Relaxed surfaces of Li8Au (I4/mmm)

Miller indices refer to the conventional cell with roughly a = 8.8 Å, c = 4.2 Å. A slab's termination, or an adsorbate's site, needn't be the most stable one. Unless it was free, the lattice is the bulk crystal's, which may come from another functional.

A (110) slab (3 Au and 24 Li atoms), relaxed in r2SCAN:
27
Lattice="4.1751 0 0 2.0876 6.2371 0 0 0 30.6588" pbc="T T F"
Li 4.175 1.939 7.075
Li 2.088 4.298 7.075
Li 2.088 0 7.267
Au 0 0 9.005
Li 2.088 1.965 9.073
Li 4.175 4.272 9.073
Li 2.088 0 10.934
Li 4.175 1.951 11.088
Li 2.088 4.286 11.088
Li 2.088 1.963 13.337
Li 4.175 4.274 13.337
Li 0 0 13.463
Au 2.088 0 15.329
Li 4.175 1.944 15.329
Li 2.088 4.293 15.329
Li 0 0 17.195
Li 2.088 1.963 17.322
Li 4.175 4.274 17.322
Li 4.175 1.951 19.57
Li 2.088 4.286 19.57
Li 2.088 0 19.725
Li 2.088 1.965 21.585
Li 4.175 4.272 21.585
Au 0 0 21.654
Li 2.088 0 23.392
Li 4.175 1.939 23.584
Li 2.088 4.298 23.584

A (310) slab (4 Au and 32 Li atoms), relaxed in r2SCAN:
36
Lattice="4.1751 0 0 2.0876 13.9467 0 0 0 24.7547" pbc="T T F"
Li 2.088 3.433 6.972
Li 2.087 12.036 7.038
Li 4.176 6.281 7.13
Li 4.175 9.985 8.132
Li 4.176 0.957 8.17
Au 2.089 5.474 8.605
Li 4.176 3.878 8.967
Li 2.088 8.06 8.962
Li 4.175 13.068 9.156
Li 2.089 1.763 9.961
Li 4.175 6.451 10.026
Li 2.087 11.246 9.991
Au 2.089 13.945 10.826
Li 2.088 4.667 11.037
Li 4.174 9.228 11.188
Li 4.177 2.608 11.753
Li 4.176 12.219 11.763
Li 2.086 7.52 12.191
Li 2.089 0.848 12.564
Li 4.173 5.76 13.002
Li 2.086 10.095 12.992
Li 2.089 13.087 13.567
Li 2.087 3.701 13.718
Au 4.174 8.37 13.929
Li 4.175 1.917 14.728
Li 2.087 6.605 14.793
Li 4.175 11.069 14.764
Li 2.088 9.247 15.599
Li 2.087 0.308 15.793
Li 4.174 4.49 15.787
Au 2.087 2.894 16.15
Li 4.174 7.411 16.584
Li 2.088 12.33 16.623
Li 4.174 2.087 17.625
Li 4.176 10.279 17.717
Li 2.087 4.935 17.782

A (101) slab (3 Au and 24 Li atoms), relaxed in r2SCAN:
27
Lattice="6.5772 0 0 0.6626 6.5438 0 0 0 24.3872" pbc="T T F"
Li 6.111 5.523 6.898
Li 2.399 0.282 7.059
Li 0.522 2.358 7.059
Li 4.697 2.069 8.303
Li 2.532 4.465 8.303
Au 0.219 0.198 8.606
Li 1.976 1.786 9.621
Li 6.59 4.157 9.628
Li 4.8 6.138 9.628
Li 5.92 1.244 10.912
Li 1.834 5.764 10.912
Li 4.07 3.678 10.956
Li 3.391 0.861 12.194
Li 1.199 3.287 12.194
Au 5.915 5.346 12.194
Li 0.52 0.47 13.431
Li 5.247 2.904 13.475
Li 3.418 4.928 13.475
Li 2.613 2.362 14.766
Li 7.029 4.554 14.759
Li 5.239 6.535 14.759
Au 4.37 3.95 15.781
Li 6.47 2.079 16.085
Li 2.72 6.227 16.085
Li 4.067 1.79 17.328
Li 2.19 3.866 17.328
Li 5.719 5.169 17.49

A (100) slab (3 Au and 24 Li atoms), relaxed in r2SCAN with the first 12 atoms held:
27
Lattice="4.1751 0 0 0 8.8206 0 0 0 27.451" pbc="T T F"
Li 2.088 1.349 11.52
Li 2.088 7.472 11.52
Li 2.088 4.41 11.779
Li 0 0 12.975
Li 0 3.062 13.233
Li 0 5.759 13.233
Li 2.088 1.607 14.582
Au 2.088 4.41 14.582
Li 2.088 7.214 14.582
Li 0 3.062 15.931
Li 0 5.759 15.931
Li 0 0 16.189
Li 0 2.907 6.984
Li 0 8.556 7.383
Li 2.088 4.544 8.58
Li 2.088 1.406 8.743
Li 2.088 7.548 8.974
Au 0 0.002 10.109
Li 0 2.814 10.084
Li 0 6.023 10.132
Li 2.088 4.385 17.466
Li 2.088 1.371 17.73
Li 2.088 7.393 17.716
Au 0 8.782 18.725
Li 0 2.543 19.387
Li 0 6.198 19.365
Li 2.088 8.775 20.327
